Relaxed point defects in FeBO3 (R-3c)

Each is one defect in a periodic cell, named by the atoms that it adds and removes. Nearby atoms may have rearranged, and its site needn't be the most stable one. Unless it was free, the lattice is the bulk crystal's, which may come from another functional.

One interstitial H atom (B6Fe6HO18, net moment 1 μB), relaxed in r2SCAN+U with the lattice free:
31
Lattice="0.0241 2.7151 -4.912 6.9802 -6.739 4.9044 13.9702 -18.8353 4.937" pbc="T T T"
O 0.696 1.249 -3.66
Fe 4.594 -2.736 -2.439
O 6.047 -5.396 -1.187
B 2.323 -1.363 -1.25
Fe 7.017 -4.051 0.007
Fe 11.566 -12.072 0.087
O 9.965 -9.559 1.234
O 7.646 -7.874 1.167
B 6.959 -6.667 1.247
O 3.25 -2.659 1.17
O 12.331 -13.586 1.279
B 9.258 -10.75 1.285
O 5.6 -6.674 1.329
O 5.319 -3.858 1.304
O 9.914 -11.937 1.372
Fe 7.003 -9.298 2.387
H 12.725 -15.336 2.78
O 13.311 -15.032 3.527
O 17.657 -20.21 3.628
O 15.602 -18.998 3.71
O 13.297 -17.378 3.749
B 14.044 -16.249 3.723
O 10.952 -13.315 3.666
B 11.641 -12.135 3.707
O 10.966 -10.925 3.747
O 8.584 -9.291 3.669
O 15.389 -16.179 3.77
Fe 9.314 -10.761 4.912
B 18.597 -21.492 6.13
O 14.856 -17.463 6.154
Fe 16.316 -20.197 7.399
